Relaxed surfaces of Zr6O2N (Pnnm)

Miller indices refer to the conventional cell with roughly a = 5.2 Å, b = 5.7 Å, c = 9.9 Å. A slab's termination, or an adsorbate's site, needn't be the most stable one. Unless it was free, the lattice is the bulk crystal's, which may come from another functional.

A (100) slab with Zr16O8 beyond the crystal's formula (N2O12Zr28), relaxed in r2SCAN:
42
Lattice="5.6645 0 0 0 9.8081 0 0 0 27.9674" pbc="T T F"
O 5.576 1.714 7.89
O 5.576 8.094 7.89
Zr 0.916 0 8.771
Zr 3.811 1.665 8.93
Zr 1.026 3.112 8.868
Zr 1.026 6.696 8.868
Zr 3.811 8.143 8.93
O 2.81 3.272 10.135
O 2.81 6.536 10.135
Zr 4.721 3.234 11.331
Zr 4.721 6.574 11.331
Zr 4.67 0 11.4
Zr 1.888 1.616 11.4
Zr 1.965 4.904 11.394
Zr 1.888 8.193 11.4
N 2.823 0 12.709
O 5.657 1.596 12.696
O 5.657 8.212 12.696
Zr 3.816 4.904 13.911
Zr 3.727 1.652 13.984
Zr 0.894 3.252 13.983
Zr 0.894 6.556 13.983
Zr 3.727 8.156 13.984
Zr 0.984 0 14.057
O 2.825 3.308 15.271
N 5.655 4.904 15.259
O 2.825 6.5 15.271
Zr 4.797 0 16.573
Zr 1.889 1.67 16.637
Zr 4.72 3.288 16.567
Zr 1.838 4.904 16.568
Zr 4.72 6.52 16.567
Zr 1.889 8.139 16.637
O 5.642 1.632 17.833
O 5.642 8.176 17.833
Zr 0.978 3.239 19.037
Zr 0.978 6.569 19.037
Zr 3.858 1.792 19.099
Zr 3.858 8.016 19.099
Zr 3.748 4.904 19.197
O 2.743 3.19 20.077
O 2.743 6.618 20.077

A (100) slab with Zr34O16 beyond the crystal's formula (N4O24Zr58), relaxed in r2SCAN:
86
Lattice="9.8081 0 0 0 11.3289 0 0 0 27.9674" pbc="T T F"
O 1.638 0.031 7.861
O 8.17 0.031 7.861
O 1.726 5.756 7.873
O 8.082 5.756 7.873
Zr 3.166 4.6 8.781
Zr 6.642 4.6 8.781
Zr 0 4.78 8.762
Zr 0 10.373 8.77
Zr 3.147 10.366 8.803
Zr 6.661 10.366 8.803
Zr 1.695 1.829 8.851
Zr 8.113 1.829 8.851
Zr 4.904 1.921 8.881
Zr 1.704 7.515 8.928
Zr 8.104 7.515 8.928
O 3.286 8.543 10.119
O 6.522 8.543 10.119
O 3.299 2.822 10.164
O 6.509 2.822 10.164
Zr 3.227 6.619 11.342
Zr 6.581 6.619 11.342
Zr 3.215 0.942 11.392
Zr 6.593 0.942 11.392
Zr 0 1 11.397
Zr 4.904 3.735 11.419
Zr 1.636 3.766 11.367
Zr 8.172 3.766 11.367
Zr 0 6.675 11.369
Zr 1.629 9.447 11.401
Zr 4.904 9.392 11.374
Zr 8.179 9.447 11.401
N 0 2.855 12.686
O 1.594 5.674 12.67
O 8.214 5.674 12.67
N 0 8.515 12.699
O 1.583 11.316 12.699
O 8.225 11.316 12.699
Zr 4.904 7.512 13.916
Zr 1.644 1.935 13.975
Zr 4.904 1.852 13.956
Zr 8.165 1.935 13.975
Zr 0 4.684 14
Zr 3.254 4.774 13.989
Zr 6.554 4.774 13.989
Zr 1.65 7.606 13.978
Zr 8.158 7.606 13.978
Zr 3.257 10.431 13.991
Zr 6.551 10.431 13.991
Zr 0 10.345 14.063
N 4.904 0.005 15.279
O 3.315 2.825 15.278
O 6.493 2.825 15.278
N 4.904 5.701 15.268
O 3.315 8.497 15.288
O 6.493 8.497 15.288
Zr 0 6.563 16.539
Zr 0 0.893 16.601
Zr 3.274 0.947 16.577
Zr 6.534 0.947 16.577
Zr 1.687 3.774 16.576
Zr 4.904 3.838 16.564
Zr 8.121 3.774 16.576
Zr 3.268 6.601 16.591
Zr 6.54 6.601 16.591
Zr 1.676 9.449 16.627
Zr 8.133 9.449 16.627
Zr 4.904 9.5 16.601
O 1.605 5.657 17.797
O 8.203 5.657 17.797
O 1.616 0.04 17.856
O 8.192 0.04 17.856
Zr 3.204 10.343 19.041
Zr 6.604 10.343 19.041
Zr 3.209 4.663 19.112
Zr 6.599 4.663 19.112
Zr 0 4.759 19.089
Zr 1.754 1.869 19.16
Zr 4.904 1.879 19.196
Zr 8.054 1.869 19.16
Zr 1.74 7.43 19.184
Zr 8.069 7.43 19.184
Zr 4.904 7.607 19.206
O 3.266 2.866 20.1
O 6.542 2.866 20.1
O 3.179 8.585 20.096
O 6.629 8.585 20.096

A (100) slab with Zr18O8 beyond the crystal's formula (N2O12Zr30), relaxed in r2SCAN:
44
Lattice="5.6645 0 0 0 9.8081 0 0 0 27.9674" pbc="T T F"
O 5.635 1.628 7.836
O 5.635 8.18 7.836
Zr 0.985 3.179 8.741
Zr 0.985 6.629 8.741
Zr 0.927 0 8.762
Zr 3.842 1.734 8.826
Zr 3.842 8.074 8.826
Zr 3.718 4.904 8.892
O 2.819 3.299 10.15
O 2.819 6.509 10.15
Zr 4.65 0 11.37
Zr 1.9 1.648 11.37
Zr 4.712 3.203 11.385
Zr 1.906 4.904 11.399
Zr 4.712 6.605 11.385
Zr 1.9 8.16 11.37
N 2.815 0 12.677
O 0.015 1.586 12.674
O 0.015 8.222 12.674
Zr 0.993 0 13.987
Zr 3.731 1.647 13.967
Zr 0.898 3.257 14.001
Zr 3.825 4.904 13.98
Zr 0.898 6.551 14.001
Zr 3.731 8.161 13.967
O 2.847 3.318 15.293
N 5.647 4.904 15.291
O 2.847 6.49 15.293
Zr 4.738 0 16.569
Zr 1.879 1.701 16.583
Zr 4.732 3.256 16.597
Zr 1.818 4.904 16.598
Zr 4.732 6.552 16.597
Zr 1.879 8.107 16.583
O 5.651 1.605 17.818
O 5.651 8.203 17.818
Zr 0.885 0 19.075
Zr 1.009 3.17 19.142
Zr 1.009 6.638 19.142
Zr 3.817 1.725 19.226
Zr 3.759 4.904 19.205
Zr 3.817 8.083 19.226
O 2.802 3.276 20.132
O 2.802 6.532 20.132

A (100) slab with Zr36O14 beyond the crystal's formula (N4O22Zr60), relaxed in r2SCAN:
86
Lattice="9.8081 0 0 0 11.3289 0 0 0 27.9674" pbc="T T F"
O 1.642 0.035 7.823
O 8.184 0.013 7.841
O 1.639 5.689 7.847
O 8.161 5.701 7.862
Zr 3.19 10.337 8.745
Zr 0.006 10.431 8.727
Zr 6.554 10.412 8.742
Zr 1.747 1.825 8.822
Zr 8.065 1.822 8.824
Zr 0.007 4.729 8.764
Zr 3.192 4.681 8.772
Zr 6.642 4.657 8.757
Zr 1.725 7.483 8.836
Zr 4.914 1.94 8.882
Zr 8.15 7.494 8.861
Zr 4.888 7.584 8.912
O 3.284 8.526 10.139
O 3.301 2.847 10.153
O 6.508 2.838 10.159
Zr 6.547 6.579 11.343
Zr 8.199 9.461 11.348
Zr 3.203 0.947 11.378
Zr 6.596 0.939 11.381
Zr 9.807 1.02 11.364
Zr 4.906 3.747 11.406
Zr 1.652 3.767 11.377
Zr 8.158 3.766 11.376
Zr 3.206 6.634 11.376
Zr 9.805 6.666 11.382
Zr 1.635 9.428 11.362
Zr 4.889 9.447 11.4
N 0.001 2.851 12.673
O 1.591 5.658 12.681
O 8.216 5.673 12.677
N 9.792 8.494 12.672
O 1.589 11.323 12.662
O 8.199 11.321 12.677
Zr 9.801 10.336 13.95
Zr 4.897 1.836 13.984
Zr 1.65 1.932 13.951
Zr 8.152 1.935 13.965
Zr 0.001 4.669 13.993
Zr 3.253 4.772 14.003
Zr 6.554 4.769 13.996
Zr 4.906 7.505 14.002
Zr 1.648 7.605 13.969
Zr 8.151 7.602 13.973
Zr 3.242 10.429 13.989
Zr 6.553 10.433 14.015
N 4.883 0.001 15.291
O 3.302 2.822 15.287
O 6.494 2.827 15.298
N 4.909 5.68 15.296
O 3.307 8.507 15.292
O 6.492 8.489 15.291
Zr 6.54 0.931 16.601
Zr 9.798 0.948 16.568
Zr 3.296 0.965 16.615
Zr 1.693 3.769 16.585
Zr 8.107 3.779 16.59
Zr 4.903 3.85 16.6
Zr 0.001 6.581 16.56
Zr 3.252 6.599 16.593
Zr 6.556 6.599 16.592
Zr 1.646 9.41 16.622
Zr 4.9 9.502 16.588
Zr 8.109 9.465 16.586
O 8.186 0.025 17.825
O 1.601 5.669 17.811
O 8.207 5.683 17.815
Zr 9.793 10.409 19.046
Zr 3.161 4.653 19.141
Zr 6.648 4.656 19.138
Zr 0.011 4.772 19.087
Zr 3.243 10.329 19.107
Zr 6.633 10.316 19.136
Zr 8.094 1.842 19.21
Zr 1.653 1.915 19.222
Zr 4.91 1.932 19.227
Zr 1.738 7.49 19.214
Zr 8.096 7.511 19.206
Zr 4.91 7.566 19.211
O 3.284 2.844 20.123
O 6.547 2.866 20.135
O 3.257 8.534 20.107
O 6.543 8.522 20.127

A (100) slab with Zr18O6 beyond the crystal's formula (N2O10Zr30), relaxed in r2SCAN:
42
Lattice="5.6645 0 0 0 9.8081 0 0 0 27.9674" pbc="T T F"
O 5.63 1.659 7.837
O 5.648 8.167 7.874
Zr 0.898 0.016 8.737
Zr 3.837 1.738 8.831
Zr 0.987 3.203 8.782
Zr 0.949 6.574 8.765
Zr 3.752 4.9 8.906
Zr 3.833 8.139 8.862
O 2.804 3.287 10.145
Zr 4.779 6.542 11.342
Zr 1.899 1.642 11.373
Zr 4.704 3.203 11.368
Zr 1.898 4.902 11.406
Zr 1.865 8.203 11.355
Zr 4.66 9.807 11.378
O 5.661 1.598 12.672
O 5.649 8.196 12.682
N 2.837 9.796 12.675
Zr 3.726 1.655 13.954
Zr 0.896 3.243 13.994
Zr 3.829 4.902 14.011
Zr 0.894 6.559 14.013
Zr 3.728 8.147 13.973
Zr 0.997 9.806 13.956
O 2.816 3.292 15.285
N 0.004 4.892 15.292
O 2.829 6.502 15.296
Zr 1.947 1.638 16.625
Zr 4.698 3.299 16.613
Zr 1.828 4.903 16.589
Zr 4.731 6.546 16.595
Zr 1.871 8.107 16.6
Zr 4.73 9.806 16.562
O 5.637 8.191 17.822
Zr 1.001 3.234 19.106
Zr 1.004 6.642 19.136
Zr 0.92 9.804 19.062
Zr 3.781 1.67 19.202
Zr 3.73 4.92 19.231
Zr 3.82 8.107 19.185
O 2.815 3.263 20.093
O 2.798 6.563 20.131

A (100) slab with Zr22O12 beyond the crystal's formula (N6O24Zr58), relaxed in r2SCAN:
88
Lattice="5.6645 0 0 0 19.6161 0 0 0 27.9674" pbc="T T F"
O 5.631 11.413 7.826
O 5.627 18.016 7.835
O 5.578 1.73 7.906
O 5.582 8.08 7.893
Zr 0.888 13.012 8.726
Zr 0.889 16.42 8.729
Zr 0.901 0.022 8.794
Zr 0.902 9.79 8.788
Zr 3.813 11.527 8.791
Zr 3.809 17.9 8.803
Zr 3.807 1.673 8.938
Zr 1.029 3.131 8.882
Zr 1.032 6.678 8.868
Zr 3.811 8.139 8.926
Zr 3.87 14.714 8.913
O 2.819 3.273 10.142
O 2.82 6.532 10.128
O 2.811 13.153 10.126
N 0.004 14.714 10.12
O 2.811 16.276 10.134
Zr 4.736 3.234 11.335
Zr 4.731 6.582 11.316
Zr 1.9 1.623 11.415
Zr 1.973 4.906 11.4
Zr 1.895 8.186 11.396
Zr 4.666 9.819 11.376
Zr 1.916 11.454 11.372
Zr 4.749 13.04 11.372
Zr 1.817 14.712 11.397
Zr 4.751 16.375 11.385
Zr 1.916 17.971 11.387
Zr 4.672 19.604 11.389
O 0.002 1.586 12.694
O 5.663 8.212 12.677
N 2.829 9.811 12.69
O 5.659 11.395 12.685
O 5.664 18.04 12.699
N 2.83 19.61 12.701
Zr 3.831 4.91 13.922
Zr 3.742 1.657 13.973
Zr 0.91 3.247 13.995
Zr 0.902 6.546 13.975
Zr 3.74 8.148 13.972
Zr 0.989 9.814 14.012
Zr 3.732 11.452 13.99
Zr 0.9 13.068 13.978
Zr 3.821 14.706 13.956
Zr 0.908 16.372 13.996
Zr 3.734 17.974 13.992
Zr 0.999 19.61 14.045
O 2.834 3.318 15.274
N 5.663 4.91 15.266
O 2.831 6.48 15.268
O 2.827 13.125 15.283
N 5.662 14.71 15.277
O 2.831 16.308 15.291
Zr 4.805 -0.002 16.568
Zr 1.903 1.67 16.633
Zr 4.732 3.282 16.552
Zr 1.84 4.916 16.578
Zr 4.749 6.55 16.58
Zr 1.918 8.145 16.582
Zr 4.649 9.808 16.571
Zr 1.917 11.48 16.595
Zr 4.748 13.067 16.596
Zr 1.833 14.701 16.592
Zr 4.727 16.334 16.571
Zr 1.899 17.938 16.651
O 5.652 1.631 17.826
O 5.644 8.244 17.834
N 2.836 9.806 17.848
O 5.644 11.367 17.842
O 5.652 17.988 17.84
Zr 0.975 3.231 19.03
Zr 0.978 16.381 19.042
Zr 3.861 1.773 19.086
Zr 1.038 9.806 19.055
Zr 3.864 17.842 19.099
Zr 3.734 4.882 19.173
Zr 0.977 6.62 19.164
Zr 3.722 8.101 19.239
Zr 3.72 11.508 19.242
Zr 0.981 12.993 19.177
Zr 3.734 14.73 19.179
O 2.746 3.174 20.061
O 2.795 6.504 20.132
O 2.799 13.107 20.142
O 2.749 16.44 20.075

A (100) slab with Zr36O14 beyond the crystal's formula (N4O22Zr60), relaxed in r2SCAN:
86
Lattice="9.8081 0 0 0 11.3289 0 0 0 27.9674" pbc="T T F"
O 1.63 0.031 7.835
O 8.171 0.04 7.838
O 1.595 5.653 7.848
Zr 3.176 10.345 8.736
Zr 1.712 1.823 8.825
Zr 8.063 1.86 8.784
Zr 3.187 4.671 8.756
Zr 6.502 4.746 8.847
Zr 1.74 7.464 8.78
Zr 4.937 7.62 8.828
Zr 6.642 10.344 8.774
Zr 9.797 10.412 8.766
Zr 4.907 1.978 8.901
Zr 0.022 4.709 8.853
Zr 8.138 7.555 8.886
O 3.301 8.5 10.127
O 6.499 8.506 10.149
O 3.284 2.846 10.159
O 6.519 2.839 10.152
Zr 3.192 0.946 11.372
Zr 6.598 0.945 11.379
Zr 9.798 1.019 11.358
Zr 1.634 3.768 11.368
Zr 4.9 3.752 11.416
Zr 8.158 3.761 11.375
Zr 3.211 6.61 11.364
Zr 6.606 6.616 11.375
Zr 0.002 6.678 11.384
Zr 1.641 9.421 11.351
Zr 4.894 9.416 11.396
Zr 8.156 9.423 11.383
N 9.805 2.848 12.682
O 1.582 5.649 12.672
O 8.222 5.647 12.682
N 9.803 8.515 12.677
O 1.575 11.313 12.658
O 8.223 11.308 12.678
Zr 1.664 7.599 13.943
Zr 4.905 1.839 13.97
Zr 1.645 1.93 13.965
Zr 8.156 1.935 13.971
Zr 0.002 4.667 14.004
Zr 3.256 4.767 13.996
Zr 6.559 4.767 14.016
Zr 4.913 7.501 13.959
Zr 8.171 7.596 13.986
Zr 0.007 10.337 13.998
Zr 3.263 10.427 13.982
Zr 6.557 10.428 14.01
N 4.9 0.015 15.29
O 3.322 2.814 15.294
O 6.476 2.812 15.303
N 4.898 5.684 15.285
O 3.316 8.477 15.281
O 6.488 8.487 15.299
Zr 3.251 0.927 16.584
Zr 6.546 0.925 16.613
Zr 9.798 0.925 16.569
Zr 1.701 3.774 16.592
Zr 8.096 3.781 16.586
Zr 4.898 3.852 16.609
Zr 3.256 6.594 16.592
Zr 6.536 6.602 16.6
Zr 9.805 6.578 16.554
Zr 8.114 9.442 16.609
Zr 1.694 9.451 16.585
Zr 4.902 9.511 16.583
O 1.594 0.01 17.816
O 8.206 0.007 17.838
O 1.617 5.67 17.816
O 8.187 5.676 17.809
Zr 6.62 4.655 19.145
Zr 0.002 4.807 19.065
Zr 4.928 7.539 19.118
Zr 1.601 7.583 19.114
Zr 3.228 10.385 19.083
Zr 0.033 10.453 19.137
Zr 1.739 1.844 19.2
Zr 4.893 1.916 19.198
Zr 8.082 1.851 19.229
Zr 3.16 4.691 19.182
Zr 8.09 7.503 19.213
Zr 6.641 10.298 19.181
O 3.268 2.872 20.131
O 6.533 2.861 20.132
O 6.5 8.488 20.119

A (100) slab with Zr6O2 beyond the crystal's formula (N4O10Zr30), relaxed in r2SCAN:
44
Lattice="5.6645 0 0 0 9.8081 0 0 0 27.9674" pbc="T T F"
O 5.642 1.63 7.824
O 5.616 8.183 7.869
Zr 0.925 3.234 8.746
Zr 0.825 6.535 8.746
Zr 0.876 0.006 8.757
Zr 3.826 1.721 8.801
Zr 3.863 4.855 8.887
Zr 3.799 8.117 8.863
O 2.811 3.315 10.121
N 0.024 4.88 10.121
Zr 4.753 3.243 11.344
Zr 4.671 0.002 11.367
Zr 1.917 1.643 11.364
Zr 1.841 4.876 11.391
Zr 4.829 6.539 11.38
Zr 1.886 8.207 11.381
N 2.853 0.008 12.677
O 5.654 1.604 12.663
O 5.645 8.225 12.696
Zr 1.001 0.015 13.969
Zr 3.752 1.668 13.967
Zr 0.913 3.274 13.966
Zr 3.833 4.919 13.998
Zr 0.92 6.572 14
Zr 3.745 8.178 14.001
O 2.813 3.321 15.271
N 0.02 4.912 15.291
O 2.822 6.508 15.304
Zr 1.996 1.635 16.587
Zr 4.719 3.303 16.586
Zr 1.839 4.906 16.601
Zr 4.749 6.547 16.603
Zr 1.921 8.147 16.623
Zr 4.674 9.78 16.576
O 5.643 8.219 17.846
N 2.856 9.784 17.847
Zr 0.967 3.213 19.105
Zr 1.031 9.759 19.081
Zr 3.657 1.631 19.222
Zr 3.708 4.91 19.21
Zr 0.994 6.625 19.166
Zr 3.757 8.138 19.222
O 2.784 3.279 20.099
O 2.81 6.534 20.143

A (100) slab with Zr24O10 beyond the crystal's formula (N6O22Zr60), relaxed in r2SCAN:
88
Lattice="9.8081 0 0 0 11.3289 0 0 0 27.9674" pbc="T T F"
O 1.638 0.021 7.816
O 8.2 0.011 7.821
O 1.628 5.692 7.859
O 8.17 5.707 7.879
Zr 0.008 10.449 8.726
Zr 3.249 10.404 8.743
Zr 6.518 10.481 8.709
Zr 1.747 1.836 8.791
Zr 8.064 1.835 8.799
Zr 0.007 4.724 8.796
Zr 3.178 4.696 8.776
Zr 6.653 4.665 8.755
Zr 1.721 7.49 8.837
Zr 4.908 1.833 8.925
Zr 4.883 7.548 8.889
Zr 8.162 7.499 8.878
N 4.89 0.012 10.134
O 3.289 8.531 10.124
O 3.324 2.849 10.16
O 6.486 2.84 10.164
Zr 6.565 6.575 11.345
Zr 3.234 0.915 11.368
Zr 6.56 0.893 11.361
Zr 9.803 1.015 11.362
Zr 1.659 3.762 11.381
Zr 4.91 3.778 11.442
Zr 8.154 3.757 11.381
Zr 3.203 6.632 11.372
Zr 0.002 6.654 11.377
Zr 1.625 9.423 11.362
Zr 8.201 9.439 11.367
Zr 4.858 9.508 11.363
O 1.589 0.009 12.662
O 8.2 0.008 12.677
N 0.003 2.843 12.678
O 1.589 5.66 12.684
O 8.228 5.668 12.684
N 9.796 8.482 12.675
Zr 0.001 10.337 13.936
Zr 4.897 1.843 13.97
Zr 1.647 1.922 13.973
Zr 8.16 1.924 13.982
Zr 0.006 4.662 14.015
Zr 3.254 4.765 14.003
Zr 6.562 4.764 13.995
Zr 4.915 7.492 14.004
Zr 1.656 7.603 13.965
Zr 8.158 7.595 13.979
Zr 3.256 10.417 13.969
Zr 6.552 10.425 13.999
O 3.312 2.84 15.289
O 6.484 2.845 15.299
N 4.911 5.666 15.297
O 3.313 8.498 15.283
O 6.499 8.486 15.286
N 4.886 11.324 15.283
Zr 0.005 6.605 16.533
Zr 3.298 0.942 16.589
Zr 6.531 0.924 16.592
Zr 9.764 1.016 16.598
Zr 1.658 3.723 16.607
Zr 8.136 3.745 16.603
Zr 4.9 3.838 16.609
Zr 3.248 6.589 16.595
Zr 6.56 6.594 16.597
Zr 1.66 9.403 16.616
Zr 4.905 9.494 16.588
Zr 8.104 9.461 16.59
O 8.191 0.035 17.834
N 9.796 2.843 17.831
O 1.582 5.664 17.811
O 8.227 5.681 17.814
Zr 0.005 4.661 19.051
Zr 3.253 10.337 19.084
Zr 6.63 10.325 19.127
Zr 9.788 10.372 19.069
Zr 4.911 1.948 19.216
Zr 8.149 1.903 19.219
Zr 3.161 4.666 19.178
Zr 6.647 4.665 19.18
Zr 1.744 7.501 19.211
Zr 8.085 7.526 19.2
Zr 4.911 7.565 19.187
Zr 1.613 1.984 19.262
O 3.299 2.839 20.142
O 6.54 2.848 20.144
O 3.262 8.544 20.087
O 6.535 8.528 20.113

A (100) slab with Zr24O12 beyond the crystal's formula (N4O20Zr48), relaxed in r2SCAN:
72
Lattice="5.6645 0 0 0 19.6161 0 0 0 25.3739" pbc="T T F"
O 2.853 3.28 7.845
O 2.854 6.519 7.839
O 2.854 13.098 7.839
O 2.853 16.337 7.845
Zr 1.843 8.07 8.739
Zr 1.843 11.546 8.739
Zr 1.942 1.67 8.756
Zr 4.671 3.171 8.809
Zr 1.911 4.89 8.78
Zr 4.652 6.64 8.821
Zr 4.652 12.977 8.821
Zr 1.911 14.726 8.78
Zr 4.671 16.445 8.809
Zr 1.942 17.946 8.756
Zr 4.653 0 8.901
Zr 4.746 9.808 8.925
N 2.857 0 10.145
O 0.01 1.566 10.146
O 0.012 8.193 10.144
O 0.012 11.423 10.144
O 0.01 18.05 10.146
Zr 1.029 0 11.354
Zr 3.739 1.678 11.377
Zr 0.915 3.245 11.394
Zr 3.835 4.908 11.353
Zr 0.914 6.534 11.367
Zr 3.774 8.097 11.374
Zr 0.919 9.808 11.385
Zr 3.774 11.519 11.374
Zr 0.914 13.082 11.367
Zr 3.835 14.708 11.353
Zr 0.915 16.371 11.394
Zr 3.739 17.938 11.377
O 2.852 3.326 12.69
N 0 4.904 12.687
O 2.812 6.482 12.684
O 2.812 13.135 12.684
N 0 14.712 12.687
O 2.852 16.29 12.69
Zr 4.746 0 13.989
Zr 1.89 1.711 14
Zr 4.75 3.274 14.007
Zr 1.83 4.9 14.021
Zr 4.749 6.563 13.98
Zr 1.925 8.13 13.997
Zr 4.635 9.808 14.02
Zr 1.925 11.486 13.997
Zr 4.749 13.053 13.98
Zr 1.83 14.716 14.021
Zr 4.75 16.342 14.007
Zr 1.89 17.905 14
O 5.653 1.615 15.23
O 5.654 8.242 15.228
N 2.807 9.808 15.229
O 5.654 11.374 15.228
O 5.653 18.001 15.23
Zr 0.918 0 16.449
Zr 1.012 9.808 16.473
Zr 3.822 1.738 16.635
Zr 1.012 3.168 16.553
Zr 3.753 4.918 16.594
Zr 0.993 6.637 16.564
Zr 3.723 8.138 16.618
Zr 3.723 11.478 16.618
Zr 0.993 12.979 16.564
Zr 3.753 14.699 16.594
Zr 1.012 16.448 16.553
Zr 3.822 17.878 16.635
O 2.811 3.289 17.535
O 2.812 6.528 17.528
O 2.812 13.088 17.528
O 2.811 16.327 17.535

A (100) slab with NZr12 beyond the crystal's formula (N4O6Zr30), relaxed in r2SCAN:
40
Lattice="5.6645 0 0 0 9.8081 0 0 0 27.9674" pbc="T T F"
O 2.845 6.503 7.857
Zr 2.01 8.193 8.744
Zr 1.909 1.561 8.786
Zr 1.928 4.921 8.818
Zr 4.681 6.527 8.817
Zr 4.671 0.028 8.877
Zr 4.708 3.265 8.919
N 2.81 0.001 10.098
Zr 3.667 1.647 11.336
Zr 0.945 3.302 11.346
Zr 0.955 6.491 11.335
Zr 3.682 8.179 11.33
Zr 0.974 0.002 11.368
Zr 3.83 4.913 11.401
O 2.855 3.302 12.692
N 5.639 4.899 12.681
O 2.854 6.514 12.675
Zr 4.666 0.01 14.017
Zr 1.92 1.663 13.99
Zr 4.747 3.259 14.007
Zr 1.833 4.914 13.951
Zr 4.752 6.567 13.978
Zr 1.915 8.163 13.96
O 0.022 1.61 15.292
O 0.022 8.206 15.275
N 2.806 9.803 15.287
Zr 0.998 0.009 16.567
Zr 3.787 1.587 16.632
Zr 0.849 3.275 16.637
Zr 3.807 4.906 16.599
Zr 0.834 6.551 16.631
Zr 3.777 8.206 16.622
N 5.642 4.906 17.869
Zr 1.876 8.169 19.049
Zr 4.76 0.017 19.15
Zr 1.838 4.932 19.09
Zr 1.849 1.623 19.15
Zr 4.843 3.289 19.224
Zr 4.742 6.465 19.182
O 0.013 1.599 20.11

A (100) slab with Zr36O10 beyond the crystal's formula (N4O18Zr60), relaxed in r2SCAN:
82
Lattice="5.6645 0 0 0 19.6161 0 0 0 27.9674" pbc="T T F"
O 2.808 16.305 7.846
O 2.804 3.308 7.889
Zr 1.877 1.685 8.748
Zr 4.642 3.286 8.821
Zr 4.864 9.8 8.82
Zr 4.779 13.014 8.819
Zr 4.621 16.422 8.774
Zr 1.828 17.895 8.755
Zr 1.901 4.92 8.859
Zr 4.755 6.58 8.856
Zr 1.897 8.195 8.896
Zr 1.903 11.408 8.884
Zr 1.87 14.715 8.854
Zr 4.713 19.598 8.907
O 0.008 11.412 10.15
O 0.017 17.989 10.12
O 0 8.201 10.167
Zr 3.719 1.667 11.318
Zr 0.962 3.326 11.348
Zr 3.774 11.498 11.349
Zr 0.93 16.336 11.342
Zr 3.792 17.89 11.344
Zr 0.948 0.002 11.375
Zr 3.836 4.93 11.41
Zr 0.917 6.567 11.41
Zr 3.767 8.127 11.366
Zr 0.899 9.812 11.443
Zr 0.93 13.056 11.376
Zr 3.857 14.69 11.351
O 2.82 16.28 12.648
O 2.839 3.31 12.68
N 5.658 4.904 12.698
O 2.817 6.514 12.706
O 2.819 13.128 12.672
N 0.02 14.695 12.665
Zr 4.764 16.361 13.933
Zr 4.656 0.002 13.976
Zr 1.933 1.671 14.002
Zr 4.766 3.233 13.965
Zr 1.824 4.902 13.991
Zr 4.753 6.555 14.007
Zr 1.932 8.159 14.034
Zr 4.667 9.805 13.965
Zr 1.934 11.463 14.01
Zr 4.767 13.058 13.958
Zr 1.835 14.715 14.003
Zr 1.921 17.965 13.96
N 2.825 0 15.27
O 0.007 1.594 15.287
O 5.652 8.241 15.32
N 2.852 9.825 15.303
O 5.652 11.392 15.296
O 5.649 18.006 15.262
Zr 3.731 14.708 16.525
Zr 3.795 1.578 16.619
Zr 0.887 3.237 16.649
Zr 3.78 4.902 16.592
Zr 0.96 6.63 16.624
Zr 3.762 8.184 16.625
Zr 1.025 9.83 16.617
Zr 3.762 11.464 16.591
Zr 0.942 13.022 16.618
Zr 0.935 16.393 16.601
Zr 3.749 17.953 16.558
Zr 1.004 19.59 16.557
O 2.849 6.531 17.847
O 2.84 13.108 17.818
O 2.832 16.319 17.8
Zr 1.81 1.618 19.146
Zr 1.88 4.922 19.061
Zr 4.702 9.806 19.114
Zr 1.947 11.506 19.149
Zr 4.736 13.112 19.084
Zr 2.032 14.72 19.147
Zr 4.729 16.326 19.072
Zr 1.922 17.94 19.112
Zr 4.733 19.6 19.108
Zr 4.709 3.219 19.219
Zr 4.66 6.625 19.212
Zr 1.789 8.098 19.193
O 5.636 1.596 20.078
O 5.64 8.215 20.121

A (100) slab with Zr18O4 beyond the crystal's formula (N2O8Zr30), relaxed in r2SCAN:
40
Lattice="5.6645 0 0 0 9.8081 0 0 0 27.9674" pbc="T T F"
O 2.795 6.518 7.879
Zr 1.859 8.138 8.747
Zr 4.762 0.056 8.85
Zr 4.774 3.232 8.848
Zr 4.63 6.542 8.803
Zr 1.886 1.597 8.893
Zr 1.899 4.901 8.85
O 0.017 1.615 10.149
Zr 3.783 1.699 11.347
Zr 0.967 6.479 11.334
Zr 3.715 8.168 11.301
Zr 0.927 3.238 11.401
Zr 3.845 4.895 11.386
Zr 0.913 9.794 11.414
O 2.83 3.305 12.688
N 0.001 4.902 12.678
O 2.848 6.508 12.662
Zr 4.772 6.576 13.946
Zr 4.666 0.015 13.987
Zr 1.94 1.672 14.022
Zr 4.767 3.254 13.98
Zr 1.834 4.919 13.98
Zr 1.934 8.158 13.988
O 0.016 1.604 15.305
O 5.662 8.209 15.279
N 2.833 9.806 15.29
Zr 3.799 1.575 16.633
Zr 3.745 4.89 16.553
Zr 0.951 6.603 16.62
Zr 3.759 8.142 16.567
Zr 1.013 9.799 16.581
Zr 0.883 3.264 16.666
O 2.849 6.519 17.819
Zr 1.929 4.96 19.118
Zr 4.718 6.501 19.075
Zr 1.942 8.136 19.119
Zr 4.732 9.805 19.117
Zr 1.798 1.638 19.165
Zr 4.691 3.234 19.22
O 5.627 1.614 20.088
